Relaxed structures from a DFT study of the etch step *RuO2 + *Cl → RuO2Cl(g) (the Ru is an adatom, and takes Cl from the terrace) on Ru(0001) with 4.0 Cl per nm² on its terrace

They can include metastable forms and reference structures, such as a clean host or a free molecule. Learned potentials proposed many of the starting structures, and made any amorphous part.

A slab (Cl4O2Ru65), relaxed in r2SCAN+rVV10 with the first 32 atoms held:
71
Lattice="10.788 0 0 -5.394 9.3427 0 0 0 20" pbc="T T F"
Ru 0 1.557 6
Ru 2.697 1.557 6
Ru 5.394 1.557 6
Ru 8.091 1.557 6
Ru -1.348 3.893 6
Ru 1.349 3.893 6
Ru 4.046 3.893 6
Ru 6.743 3.893 6
Ru -2.697 6.229 6
Ru 0 6.229 6
Ru 2.697 6.229 6
Ru 5.394 6.229 6
Ru -4.045 8.564 6
Ru -1.348 8.564 6
Ru 1.349 8.564 6
Ru 4.046 8.564 6
Ru 1.349 0.779 8.126
Ru 4.045 0.779 8.126
Ru 6.743 0.779 8.126
Ru 9.44 0.779 8.126
Ru 0 3.114 8.126
Ru 2.697 3.114 8.126
Ru 5.394 3.114 8.126
Ru 8.091 3.114 8.126
Ru -1.348 5.45 8.126
Ru 1.349 5.45 8.126
Ru 4.046 5.45 8.126
Ru 6.743 5.45 8.126
Ru -2.697 7.786 8.126
Ru 0 7.786 8.126
Ru 2.697 7.786 8.126
Ru 5.394 7.786 8.126
Ru 5.395 1.546 10.217
Ru -1.348 3.905 10.245
Ru -0.006 6.233 10.232
Ru 2.678 6.238 10.222
Ru -1.341 8.561 10.245
Ru 1.353 8.577 10.231
Ru 0.009 1.564 10.256
Ru 2.698 1.586 10.258
Ru 8.08 1.562 10.254
Ru 1.376 3.885 10.267
Ru 4.052 3.895 10.271
Ru 6.735 3.914 10.269
Ru -2.716 6.215 10.272
Ru 5.409 6.23 10.269
Ru -4.045 8.57 10.252
Ru 4.054 8.562 10.26
Ru 1.388 0.782 12.305
Ru 4.032 0.759 12.279
Ru 6.736 0.786 12.315
Ru 9.467 0.802 12.285
Ru 5.535 2.972 12.309
Ru 0.013 3.103 12.283
Ru 8.136 3.11 12.31
Ru -1.34 5.468 12.288
Ru 1.311 5.47 12.285
Ru 4 5.661 12.299
Ru -2.723 7.807 12.286
Ru 0.02 7.762 12.282
Ru 2.721 7.797 12.317
Ru 5.396 7.81 12.301
Ru 2.708 3.139 12.447
Ru 6.713 5.451 12.479
Ru 4.67 4.254 14.069
Cl 2.72 0.001 14.231
Cl -1.285 2.436 14.244
Cl -0.053 6.134 14.25
Cl 1.999 8.965 14.342
O 3.063 3.366 14.366
O 6.251 5.2 14.377

A slab (Cl4O2Ru65), relaxed in r2SCAN+rVV10 with the first 32 atoms held:
71
Lattice="10.788 0 0 -5.394 9.3427 0 0 0 20" pbc="T T F"
Ru 0 1.557 6
Ru 2.697 1.557 6
Ru 5.394 1.557 6
Ru 8.091 1.557 6
Ru -1.348 3.893 6
Ru 1.349 3.893 6
Ru 4.046 3.893 6
Ru 6.743 3.893 6
Ru -2.697 6.229 6
Ru 0 6.229 6
Ru 2.697 6.229 6
Ru 5.394 6.229 6
Ru -4.045 8.564 6
Ru -1.348 8.564 6
Ru 1.349 8.564 6
Ru 4.046 8.564 6
Ru 1.349 0.779 8.126
Ru 4.045 0.779 8.126
Ru 6.743 0.779 8.126
Ru 9.44 0.779 8.126
Ru 0 3.114 8.126
Ru 2.697 3.114 8.126
Ru 5.394 3.114 8.126
Ru 8.091 3.114 8.126
Ru -1.348 5.45 8.126
Ru 1.349 5.45 8.126
Ru 4.046 5.45 8.126
Ru 6.743 5.45 8.126
Ru -2.697 7.786 8.126
Ru 0 7.786 8.126
Ru 2.697 7.786 8.126
Ru 5.394 7.786 8.126
Ru 2.69 1.537 10.212
Ru -2.699 6.235 10.25
Ru -0.02 6.238 10.22
Ru -4.043 8.552 10.247
Ru -1.346 8.556 10.232
Ru 1.345 8.561 10.247
Ru 4.053 8.577 10.237
Ru -0.006 1.586 10.277
Ru 5.397 1.571 10.253
Ru 8.105 1.567 10.266
Ru -1.326 3.883 10.263
Ru 1.348 3.901 10.267
Ru 4.052 3.908 10.262
Ru 6.743 3.898 10.253
Ru 2.7 6.217 10.26
Ru 5.384 6.226 10.272
Ru 1.367 0.742 12.281
Ru 4.067 0.822 12.282
Ru 6.721 0.784 12.28
Ru 9.443 0.782 12.31
Ru 2.838 2.986 12.287
Ru 5.406 3.116 12.293
Ru 8.111 3.145 12.31
Ru 6.753 5.436 12.298
Ru -1.373 5.456 12.292
Ru 1.293 5.651 12.311
Ru -2.714 7.821 12.301
Ru 0.033 7.792 12.311
Ru 2.719 7.805 12.303
Ru 5.363 7.796 12.293
Ru 0.021 3.109 12.463
Ru 4.023 5.419 12.453
Ru 1.968 4.26 14.069
Cl -2.685 4.699 14.233
Cl 3.956 8.605 14.245
Cl 0.126 9.323 14.246
Cl -3.303 8.987 14.348
O 0.402 3.307 14.379
O 3.586 5.144 14.36

A slab (Cl4O2Ru65), relaxed in r2SCAN+rVV10 with the first 32 atoms held:
71
Lattice="10.788 0 0 -5.394 9.3427 0 0 0 20" pbc="T T F"
Ru 0 1.557 6
Ru 2.697 1.557 6
Ru 5.394 1.557 6
Ru 8.091 1.557 6
Ru -1.348 3.893 6
Ru 1.349 3.893 6
Ru 4.046 3.893 6
Ru 6.743 3.893 6
Ru -2.697 6.229 6
Ru 0 6.229 6
Ru 2.697 6.229 6
Ru 5.394 6.229 6
Ru -4.045 8.564 6
Ru -1.348 8.564 6
Ru 1.349 8.564 6
Ru 4.046 8.564 6
Ru 1.349 0.779 8.126
Ru 4.045 0.779 8.126
Ru 6.743 0.779 8.126
Ru 9.44 0.779 8.126
Ru 0 3.114 8.126
Ru 2.697 3.114 8.126
Ru 5.394 3.114 8.126
Ru 8.091 3.114 8.126
Ru -1.348 5.45 8.126
Ru 1.349 5.45 8.126
Ru 4.046 5.45 8.126
Ru 6.743 5.45 8.126
Ru -2.697 7.786 8.126
Ru 0 7.786 8.126
Ru 2.697 7.786 8.126
Ru 5.394 7.786 8.126
Ru 5.399 1.532 10.206
Ru 8.082 1.556 10.247
Ru -1.347 3.906 10.249
Ru -0.01 6.231 10.228
Ru 2.668 6.238 10.216
Ru 1.343 8.578 10.234
Ru 4.05 8.572 10.24
Ru 0.006 1.563 10.251
Ru 2.696 1.586 10.262
Ru 1.37 3.883 10.276
Ru 4.05 3.898 10.299
Ru 6.737 3.916 10.266
Ru -2.715 6.214 10.276
Ru 5.416 6.229 10.273
Ru -4.045 8.567 10.256
Ru -1.347 8.557 10.25
Ru 4.037 0.748 12.294
Ru 1.381 0.784 12.304
Ru 6.714 0.788 12.273
Ru 9.43 0.811 12.287
Ru 5.525 2.947 12.298
Ru 0.007 3.094 12.29
Ru 8.117 3.094 12.303
Ru -1.339 5.473 12.301
Ru 1.304 5.473 12.289
Ru 3.99 5.614 12.3
Ru -2.723 7.799 12.29
Ru 0.025 7.78 12.295
Ru 2.708 7.808 12.268
Ru 5.367 7.825 12.304
Ru 2.697 3.126 12.449
Ru 6.727 5.422 12.484
Ru 4.687 4.159 14.076
Cl -1.327 2.338 14.239
Cl -0.01 6.24 14.246
Cl -2.693 9.334 14.23
Cl 3.986 7.394 14.292
O 3.056 3.333 14.381
O 6.257 5.134 14.361

A slab (Cl4O2Ru65), relaxed in r2SCAN+rVV10 with the first 32 atoms held:
71
Lattice="10.788 0 0 -5.394 9.3427 0 0 0 22.5" pbc="T T F"
Ru 0 1.557 6
Ru 2.697 1.557 6
Ru 5.394 1.557 6
Ru 8.091 1.557 6
Ru -1.348 3.893 6
Ru 1.349 3.893 6
Ru 4.046 3.893 6
Ru 6.743 3.893 6
Ru -2.697 6.229 6
Ru 0 6.229 6
Ru 2.697 6.229 6
Ru 5.394 6.229 6
Ru -4.045 8.564 6
Ru -1.348 8.564 6
Ru 1.349 8.564 6
Ru 4.046 8.564 6
Ru 1.349 0.779 8.126
Ru 4.045 0.779 8.126
Ru 6.743 0.779 8.126
Ru 9.44 0.779 8.126
Ru 0 3.114 8.126
Ru 2.697 3.114 8.126
Ru 5.394 3.114 8.126
Ru 8.091 3.114 8.126
Ru -1.348 5.45 8.126
Ru 1.349 5.45 8.126
Ru 4.046 5.45 8.126
Ru 6.743 5.45 8.126
Ru -2.697 7.786 8.126
Ru 0 7.786 8.126
Ru 2.697 7.786 8.126
Ru 5.394 7.786 8.126
Ru 5.398 1.532 10.206
Ru 8.082 1.556 10.247
Ru -1.347 3.906 10.249
Ru -0.01 6.231 10.228
Ru 2.668 6.238 10.216
Ru -1.347 8.557 10.25
Ru 1.343 8.578 10.234
Ru 4.049 8.572 10.239
Ru 0.005 1.564 10.251
Ru 2.696 1.586 10.262
Ru 1.37 3.883 10.276
Ru 4.049 3.898 10.299
Ru 6.737 3.916 10.266
Ru -2.716 6.215 10.275
Ru 5.415 6.229 10.273
Ru -4.045 8.567 10.256
Ru 4.037 0.748 12.294
Ru 1.381 0.785 12.303
Ru 6.714 0.789 12.273
Ru 9.429 0.811 12.287
Ru 5.524 2.947 12.298
Ru 0.007 3.095 12.291
Ru 8.116 3.094 12.303
Ru -1.339 5.473 12.3
Ru 1.304 5.473 12.289
Ru 3.99 5.614 12.299
Ru -2.724 7.799 12.29
Ru 0.024 7.781 12.295
Ru 2.708 7.809 12.267
Ru 5.367 7.826 12.304
Ru 2.697 3.126 12.45
Ru 6.726 5.423 12.484
Ru 4.686 4.161 14.077
Cl -1.328 2.338 14.239
Cl -0.013 6.24 14.246
Cl -2.693 9.333 14.229
Cl 3.984 7.394 14.293
O 3.055 3.333 14.381
O 6.257 5.134 14.362

A slab (Cl3Ru64), relaxed in r2SCAN+rVV10 with the first 32 atoms held:
67
Lattice="10.788 0 0 -5.394 9.3427 0 0 0 22.5" pbc="T T F"
Ru 0 1.557 6
Ru 2.697 1.557 6
Ru 5.394 1.557 6
Ru 8.091 1.557 6
Ru -1.348 3.893 6
Ru 1.349 3.893 6
Ru 4.046 3.893 6
Ru 6.743 3.893 6
Ru -2.697 6.229 6
Ru 0 6.229 6
Ru 2.697 6.229 6
Ru 5.394 6.229 6
Ru -4.045 8.564 6
Ru -1.348 8.564 6
Ru 1.349 8.564 6
Ru 4.046 8.564 6
Ru 1.349 0.779 8.126
Ru 4.045 0.779 8.126
Ru 6.743 0.779 8.126
Ru 9.44 0.779 8.126
Ru 0 3.114 8.126
Ru 2.697 3.114 8.126
Ru 5.394 3.114 8.126
Ru 8.091 3.114 8.126
Ru -1.348 5.45 8.126
Ru 1.349 5.45 8.126
Ru 4.046 5.45 8.126
Ru 6.743 5.45 8.126
Ru -2.697 7.786 8.126
Ru 0 7.786 8.126
Ru 2.697 7.786 8.126
Ru 5.394 7.786 8.126
Ru -0.003 6.23 10.23
Ru -4.057 8.563 10.249
Ru -0.005 1.557 10.255
Ru 2.695 1.567 10.252
Ru 5.401 1.564 10.254
Ru 8.082 1.553 10.258
Ru -1.355 3.901 10.254
Ru 1.358 3.894 10.264
Ru 4.044 3.885 10.254
Ru 6.728 3.9 10.261
Ru -2.707 6.218 10.261
Ru 2.693 6.226 10.257
Ru 5.395 6.231 10.259
Ru -1.343 8.567 10.251
Ru 1.346 8.574 10.251
Ru 4.044 8.56 10.259
Ru 1.369 0.768 12.3
Ru 4.038 0.791 12.315
Ru 6.722 0.771 12.294
Ru 9.416 0.78 12.314
Ru -0.011 3.095 12.295
Ru 2.721 3.143 12.297
Ru 5.381 3.125 12.303
Ru 8.084 3.108 12.313
Ru 6.708 5.449 12.3
Ru -1.345 5.47 12.306
Ru 1.347 5.454 12.322
Ru 4.054 5.452 12.299
Ru 5.362 7.75 12.297
Ru -2.73 7.799 12.295
Ru 0.026 7.776 12.312
Ru 2.72 7.794 12.289
Cl -1.337 2.337 14.238
Cl -0.023 6.232 14.245
Cl -2.713 9.341 14.237

A slab (Cl4O2Ru65), relaxed in r2SCAN+rVV10 with the first 32 atoms held:
71
Lattice="10.788 0 0 -5.394 9.3427 0 0 0 22.5" pbc="T T F"
Ru 0 1.557 6
Ru 2.697 1.557 6
Ru 5.394 1.557 6
Ru 8.091 1.557 6
Ru -1.348 3.893 6
Ru 1.349 3.893 6
Ru 4.046 3.893 6
Ru 6.743 3.893 6
Ru -2.697 6.229 6
Ru 0 6.229 6
Ru 2.697 6.229 6
Ru 5.394 6.229 6
Ru -4.045 8.564 6
Ru -1.348 8.564 6
Ru 1.349 8.564 6
Ru 4.046 8.564 6
Ru 1.349 0.779 8.126
Ru 4.045 0.779 8.126
Ru 6.743 0.779 8.126
Ru 9.44 0.779 8.126
Ru 0 3.114 8.126
Ru 2.697 3.114 8.126
Ru 5.394 3.114 8.126
Ru 8.091 3.114 8.126
Ru -1.348 5.45 8.126
Ru 1.349 5.45 8.126
Ru 4.046 5.45 8.126
Ru 6.743 5.45 8.126
Ru -2.697 7.786 8.126
Ru 0 7.786 8.126
Ru 2.697 7.786 8.126
Ru 5.394 7.786 8.126
Ru 2.709 1.534 10.244
Ru 0.001 1.57 10.245
Ru 1.324 3.911 10.236
Ru -2.697 6.233 10.234
Ru -4.042 8.566 10.248
Ru -1.358 8.568 10.25
Ru 1.342 8.565 10.24
Ru 4.044 8.553 10.242
Ru 5.386 1.573 10.261
Ru 8.079 1.577 10.259
Ru -1.35 3.891 10.252
Ru 4.055 3.906 10.264
Ru 6.737 3.899 10.256
Ru -0.008 6.223 10.256
Ru 2.706 6.217 10.254
Ru 5.395 6.213 10.265
Ru 1.316 0.773 12.305
Ru 6.758 0.767 12.295
Ru 9.464 0.797 12.285
Ru 2.542 3.033 12.289
Ru -0.03 3.14 12.291
Ru 8.079 3.108 12.294
Ru -1.341 5.439 12.318
Ru 6.763 5.459 12.31
Ru -2.678 7.79 12.301
Ru 0.033 7.813 12.296
Ru 2.673 7.804 12.279
Ru 5.37 7.798 12.289
Ru 4.048 0.825 12.368
Ru 5.454 3.083 12.428
Ru 1.38 5.416 12.374
Ru 4.04 5.512 12.414
O 4.726 1.972 13.928
O 2.731 5.463 13.927
Ru 3.675 3.688 14.135
Cl -2.668 6.27 14.235
Cl 1.326 8.552 14.245
Cl 5.392 9.324 14.234
Cl 2.97 3.279 16.233

A slab (Cl4O2Ru65), relaxed in r2SCAN+rVV10 with the first 32 atoms held:
71
Lattice="10.788 0 0 -5.394 9.3427 0 0 0 22.5" pbc="T T F"
Ru 0 1.557 6
Ru 2.697 1.557 6
Ru 5.394 1.557 6
Ru 8.091 1.557 6
Ru -1.348 3.893 6
Ru 1.349 3.893 6
Ru 4.046 3.893 6
Ru 6.743 3.893 6
Ru -2.697 6.229 6
Ru 0 6.229 6
Ru 2.697 6.229 6
Ru 5.394 6.229 6
Ru -4.045 8.564 6
Ru -1.348 8.564 6
Ru 1.349 8.564 6
Ru 4.046 8.564 6
Ru 1.349 0.779 8.126
Ru 4.045 0.779 8.126
Ru 6.743 0.779 8.126
Ru 9.44 0.779 8.126
Ru 0 3.114 8.126
Ru 2.697 3.114 8.126
Ru 5.394 3.114 8.126
Ru 8.091 3.114 8.126
Ru -1.348 5.45 8.126
Ru 1.349 5.45 8.126
Ru 4.046 5.45 8.126
Ru 6.743 5.45 8.126
Ru -2.697 7.786 8.126
Ru 0 7.786 8.126
Ru 2.697 7.786 8.126
Ru 5.394 7.786 8.126
Ru 5.387 1.526 10.243
Ru 0.009 1.571 10.246
Ru -1.347 3.895 10.229
Ru 6.766 3.914 10.243
Ru -2.697 6.236 10.245
Ru 4.038 8.55 10.246
Ru -1.355 8.56 10.245
Ru 1.348 8.562 10.229
Ru 2.712 1.57 10.258
Ru 8.073 1.567 10.261
Ru 1.357 3.893 10.255
Ru 4.026 3.904 10.268
Ru -0.015 6.237 10.264
Ru 2.701 6.221 10.255
Ru 5.39 6.209 10.258
Ru -4.031 8.556 10.256
Ru 6.743 0.746 12.318
Ru 1.324 0.761 12.285
Ru 9.458 0.768 12.265
Ru 5.553 3.023 12.291
Ru 0.011 3.14 12.308
Ru 8.119 3.13 12.318
Ru -1.38 5.447 12.313
Ru 1.375 5.434 12.278
Ru -2.682 7.777 12.287
Ru -0.013 7.814 12.313
Ru 2.68 7.763 12.308
Ru 5.398 7.815 12.285
Ru 4.007 0.809 12.371
Ru 2.631 3.087 12.421
Ru 4.036 5.521 12.421
Ru 6.697 5.468 12.371
O 3.33 1.976 13.929
O 5.348 5.47 13.929
Ru 4.413 3.68 14.121
Cl 10.758 0.017 14.235
Cl -1.324 3.905 14.24
Cl 1.35 8.537 14.24
Cl 5.143 3.261 16.21

A slab (Cl4O2Ru65), relaxed in r2SCAN+rVV10 with the first 32 atoms held:
71
Lattice="10.788 0 0 -5.394 9.3427 0 0 0 22.5" pbc="T T F"
Ru 0 1.557 6
Ru 2.697 1.557 6
Ru 5.394 1.557 6
Ru 8.091 1.557 6
Ru -1.348 3.893 6
Ru 1.349 3.893 6
Ru 4.046 3.893 6
Ru 6.743 3.893 6
Ru -2.697 6.229 6
Ru 0 6.229 6
Ru 2.697 6.229 6
Ru 5.394 6.229 6
Ru -4.045 8.564 6
Ru -1.348 8.564 6
Ru 1.349 8.564 6
Ru 4.046 8.564 6
Ru 1.349 0.779 8.126
Ru 4.045 0.779 8.126
Ru 6.743 0.779 8.126
Ru 9.44 0.779 8.126
Ru 0 3.114 8.126
Ru 2.697 3.114 8.126
Ru 5.394 3.114 8.126
Ru 8.091 3.114 8.126
Ru -1.348 5.45 8.126
Ru 1.349 5.45 8.126
Ru 4.046 5.45 8.126
Ru 6.743 5.45 8.126
Ru -2.697 7.786 8.126
Ru 0 7.786 8.126
Ru 2.697 7.786 8.126
Ru 5.394 7.786 8.126
Ru 5.388 1.534 10.237
Ru -1.347 3.896 10.232
Ru 6.76 3.91 10.237
Ru -4.039 8.561 10.24
Ru 1.347 8.561 10.232
Ru 0.007 1.571 10.255
Ru 2.7 1.572 10.252
Ru 8.078 1.565 10.256
Ru 1.354 3.895 10.256
Ru 4.026 3.904 10.267
Ru -2.689 6.231 10.256
Ru -0.014 6.237 10.262
Ru 2.698 6.223 10.256
Ru 5.383 6.218 10.252
Ru -1.347 8.556 10.256
Ru 4.037 8.551 10.255
Ru 1.331 0.755 12.289
Ru 4.021 0.833 12.347
Ru 6.75 0.753 12.316
Ru 9.435 0.781 12.253
Ru 5.551 3.024 12.29
Ru 0.005 3.129 12.318
Ru 8.117 3.121 12.316
Ru -1.363 5.434 12.305
Ru 1.375 5.434 12.28
Ru 6.683 5.444 12.347
Ru -2.728 7.803 12.309
Ru 0.006 7.806 12.306
Ru 2.686 7.774 12.318
Ru 5.406 7.813 12.289
Ru 2.623 3.074 12.423
Ru 4.043 5.534 12.424
O 3.348 1.974 13.93
O 5.359 5.456 13.93
Ru 4.414 3.68 14.119
Cl -1.341 3.911 14.244
Cl 1.337 8.549 14.244
Cl -4.022 8.551 14.252
Cl 5.149 3.255 16.206
